Relaxed point defects in KCo2Al9 (P6/mmm)

Each is one defect in a periodic cell, named by the atoms that it adds and removes. Nearby atoms may have rearranged, and its site needn't be the most stable one. Unless it was free, the lattice is the bulk crystal's, which may come from another functional.

One interstitial H atom (Al18Co4HK2), relaxed in r2SCAN with the lattice free:
25
Lattice="0 0 7.7732 3.9448 6.9115 0 -7.8897 0 0" pbc="T T T"
Co -3.982 2.265 0.032
Co -0.037 4.612 0.032
K -3.934 6.894 0.029
Al -2.005 3.434 0.058
Al 1.94 3.443 0.058
Al 0.062 6.894 0.099
Al -5.36 1.476 1.983
Al -2.564 1.502 1.983
Al -0.037 2.979 1.983
Al -3.982 3.898 1.983
Al -1.415 5.401 1.983
Al 1.381 5.375 1.983
Co -3.982 2.265 3.933
Al -2.005 3.434 3.907
Al 1.94 3.443 3.907
Co -0.037 4.612 3.933
K -3.934 6.894 3.937
Al 0.062 6.894 3.866
Al -2.591 1.482 5.869
Al -5.338 1.62 5.869
Al 0.008 2.954 5.869
Al -3.937 3.924 5.869
Al -1.393 5.258 5.869
Al 1.354 5.396 5.869
H -2.078 6.894 5.869
